Relaxed structures from a DFT study of CH2C(C)CH2 adsorbed on Ru(10-11)

They can include metastable forms and reference structures, such as a clean host or a free molecule. Learned potentials proposed many of the starting structures, and made any amorphous part.

A slab (C4H4Ru56), relaxed in rev-vdW-DF2 with the first 28 atoms held:
64
Lattice="9.7555 0 0 -4.8777 9.4871 0 0 0 22.5" pbc="T T F"
Ru 3.493 0 6
Ru 8.371 1.355 6
Ru 3.493 2.711 6
Ru -1.385 4.066 6
Ru 3.493 5.421 6
Ru -1.385 6.777 6
Ru 3.493 8.132 6
Ru 0.866 0 6.343
Ru 5.743 1.355 6.343
Ru 0.866 2.711 6.343
Ru 5.744 4.066 6.343
Ru 0.866 5.421 6.343
Ru 5.744 6.777 6.343
Ru 0.866 8.132 6.343
Ru 7.241 0 8.058
Ru 2.363 1.355 8.058
Ru 7.241 2.711 8.058
Ru 2.363 4.066 8.058
Ru -2.515 5.421 8.058
Ru 2.363 6.777 8.058
Ru -2.515 8.132 8.058
Ru 4.614 0 8.401
Ru -0.264 1.355 8.401
Ru 4.614 2.711 8.401
Ru -0.264 4.066 8.401
Ru 4.614 5.421 8.401
Ru -0.264 6.777 8.401
Ru 4.614 8.132 8.401
Ru 1.233 0.001 10.121
Ru 6.092 1.369 10.135
Ru 6.096 4.064 10.128
Ru 6.086 6.777 10.15
Ru 1.238 2.713 10.164
Ru 1.221 5.423 10.161
Ru 1.213 8.144 10.153
Ru 8.349 0.015 10.484
Ru 3.471 1.359 10.484
Ru -1.39 2.731 10.476
Ru 3.485 4.083 10.479
Ru -1.407 5.411 10.505
Ru 3.466 6.787 10.486
Ru -1.409 8.128 10.487
Ru 5.021 2.715 12.127
Ru 5.003 5.426 12.143
Ru 0.133 6.809 12.133
Ru 5.004 8.134 12.138
Ru 4.999 0.016 12.15
Ru 0.131 1.361 12.202
Ru 0.175 4.092 12.21
Ru 2.321 0.006 12.422
Ru 2.424 2.688 12.443
Ru 2.384 5.476 12.437
Ru -2.547 6.799 12.417
Ru 2.337 8.145 12.424
Ru 7.225 1.298 12.485
Ru 7.239 4.114 12.521
C -1.145 2.495 13.341
C -0.986 3.609 14.25
C 0.378 4.13 14.371
H 1.11 3.376 14.696
C -2.191 4.294 14.666
H 0.49 5.085 14.895
H 6.764 3.671 15.075
H -2.077 5.267 15.153

A slab (C4H4Ru56), relaxed in rev-vdW-DF2 with the first 28 atoms held:
64
Lattice="9.7555 0 0 -4.8777 9.4871 0 0 0 22.5" pbc="T T F"
Ru 3.493 0 6
Ru 8.371 1.355 6
Ru 3.493 2.711 6
Ru -1.385 4.066 6
Ru 3.493 5.421 6
Ru -1.385 6.777 6
Ru 3.493 8.132 6
Ru 0.866 0 6.343
Ru 5.743 1.355 6.343
Ru 0.866 2.711 6.343
Ru 5.744 4.066 6.343
Ru 0.866 5.421 6.343
Ru 5.744 6.777 6.343
Ru 0.866 8.132 6.343
Ru 7.241 0 8.058
Ru 2.363 1.355 8.058
Ru 7.241 2.711 8.058
Ru 2.363 4.066 8.058
Ru -2.515 5.421 8.058
Ru 2.363 6.777 8.058
Ru -2.515 8.132 8.058
Ru 4.614 0 8.401
Ru -0.264 1.355 8.401
Ru 4.614 2.711 8.401
Ru -0.264 4.066 8.401
Ru 4.614 5.421 8.401
Ru -0.264 6.777 8.401
Ru 4.614 8.132 8.401
Ru 1.216 0.001 10.125
Ru 6.093 6.786 10.126
Ru 6.092 1.357 10.162
Ru 1.203 2.71 10.151
Ru 6.085 4.078 10.151
Ru 1.216 5.432 10.159
Ru 1.232 8.137 10.15
Ru 8.349 0.007 10.476
Ru 3.478 1.35 10.493
Ru 8.335 2.714 10.491
Ru 3.459 4.072 10.491
Ru -1.399 5.435 10.492
Ru 3.469 6.777 10.477
Ru -1.372 8.134 10.472
Ru 0.112 1.352 12.144
Ru 4.998 2.742 12.142
Ru 0.124 4.047 12.14
Ru 4.989 5.434 12.143
Ru 4.999 8.133 12.118
Ru 5.028 0.024 12.223
Ru 0.153 6.76 12.229
Ru 7.244 1.412 12.44
Ru 2.322 2.695 12.418
Ru 7.201 4.087 12.42
Ru 2.368 5.375 12.441
Ru 2.439 8.138 12.415
Ru 2.331 0.053 12.463
Ru -2.548 6.728 12.467
C -1.387 8.13 13.342
C -0.207 8.117 14.174
C 0.414 6.821 14.401
C 0.455 9.398 14.384
H 4.7 0.724 14.751
H -0.248 6.025 14.753
H 1.394 6.827 14.896
H 1.438 9.362 14.874

A slab (C4H4Ru56), relaxed in rev-vdW-DF2 with the first 28 atoms held:
64
Lattice="9.7555 0 0 -4.8777 9.4871 0 0 0 22.5" pbc="T T F"
Ru 3.493 0 6
Ru 8.371 1.355 6
Ru 3.493 2.711 6
Ru -1.385 4.066 6
Ru 3.493 5.421 6
Ru -1.385 6.777 6
Ru 3.493 8.132 6
Ru 0.866 0 6.343
Ru 5.743 1.355 6.343
Ru 0.866 2.711 6.343
Ru 5.744 4.066 6.343
Ru 0.866 5.421 6.343
Ru 5.744 6.777 6.343
Ru 0.866 8.132 6.343
Ru 7.241 0 8.058
Ru 2.363 1.355 8.058
Ru 7.241 2.711 8.058
Ru 2.363 4.066 8.058
Ru -2.515 5.421 8.058
Ru 2.363 6.777 8.058
Ru -2.515 8.132 8.058
Ru 4.614 0 8.401
Ru -0.264 1.355 8.401
Ru 4.614 2.711 8.401
Ru -0.264 4.066 8.401
Ru 4.614 5.421 8.401
Ru -0.264 6.777 8.401
Ru 4.614 8.132 8.401
Ru 1.207 0.011 10.148
Ru 6.101 1.365 10.15
Ru 1.214 2.724 10.132
Ru 6.117 4.071 10.147
Ru 1.218 5.421 10.133
Ru 6.094 6.785 10.148
Ru 1.202 8.132 10.153
Ru 8.337 0.004 10.492
Ru 3.477 1.368 10.491
Ru 8.342 2.708 10.487
Ru 3.496 4.067 10.466
Ru -1.403 5.431 10.481
Ru 3.467 6.775 10.485
Ru -1.413 8.136 10.489
Ru 0.119 1.365 12.144
Ru 0.114 4.067 12.131
Ru 0.128 6.765 12.145
Ru 4.996 8.156 12.138
Ru 0.128 9.465 12.136
Ru 5.018 2.668 12.245
Ru 5.038 5.426 12.177
Ru 2.322 0.018 12.415
Ru 7.25 1.31 12.442
Ru -2.512 6.854 12.42
Ru 2.33 8.117 12.421
Ru 2.316 2.68 12.466
Ru 7.287 4.098 12.461
Ru 2.359 5.453 12.482
C 3.594 4.051 13.328
C 4.753 3.772 14.158
C 5.775 4.849 14.176
C 5.069 2.407 14.46
H 6.785 4.489 14.529
H 4.257 1.726 14.72
H 5.538 5.762 14.739
H 6.023 2.205 14.956

A slab (C4H4Ru56), relaxed in rev-vdW-DF2 with the first 28 atoms held:
64
Lattice="9.7555 0 0 -4.8777 9.4871 0 0 0 22.5" pbc="T T F"
Ru 3.493 0 6
Ru 8.371 1.355 6
Ru 3.493 2.711 6
Ru -1.385 4.066 6
Ru 3.493 5.421 6
Ru -1.385 6.777 6
Ru 3.493 8.132 6
Ru 0.866 0 6.343
Ru 5.743 1.355 6.343
Ru 0.866 2.711 6.343
Ru 5.744 4.066 6.343
Ru 0.866 5.421 6.343
Ru 5.744 6.777 6.343
Ru 0.866 8.132 6.343
Ru 7.241 0 8.058
Ru 2.363 1.355 8.058
Ru 7.241 2.711 8.058
Ru 2.363 4.066 8.058
Ru -2.515 5.421 8.058
Ru 2.363 6.777 8.058
Ru -2.515 8.132 8.058
Ru 4.614 0 8.401
Ru -0.264 1.355 8.401
Ru 4.614 2.711 8.401
Ru -0.264 4.066 8.401
Ru 4.614 5.421 8.401
Ru -0.264 6.777 8.401
Ru 4.614 8.132 8.401
Ru 6.096 1.355 10.143
Ru 6.097 4.063 10.141
Ru 6.121 6.767 10.118
Ru 1.228 0.004 10.15
Ru 1.23 2.72 10.156
Ru 1.206 5.431 10.154
Ru 1.231 8.149 10.166
Ru 8.34 0.018 10.495
Ru 3.46 1.354 10.487
Ru 8.355 2.706 10.488
Ru 3.467 4.081 10.489
Ru -1.396 5.42 10.488
Ru 3.461 6.787 10.48
Ru -1.414 8.133 10.473
Ru 4.965 0.004 12.14
Ru 5.027 2.698 12.135
Ru 0.135 4.112 12.139
Ru 5.011 5.414 12.129
Ru 0.132 6.802 12.142
Ru 5.016 8.041 12.14
Ru 0.133 1.485 12.258
Ru 2.404 2.799 12.441
Ru 7.205 4.061 12.416
Ru 2.346 5.455 12.429
Ru -2.502 6.71 12.42
Ru 7.204 1.382 12.51
Ru 2.35 8.144 12.477
Ru -2.515 9.479 12.507
C -4.288 9.333 13.537
C 9.399 0.686 14.227
C 7.964 0.304 14.255
C 0.112 2.029 14.446
H 2.97 8.681 14.433
H 1.135 2.147 14.815
H -0.595 2.79 14.787
H 7.348 0.819 15.01
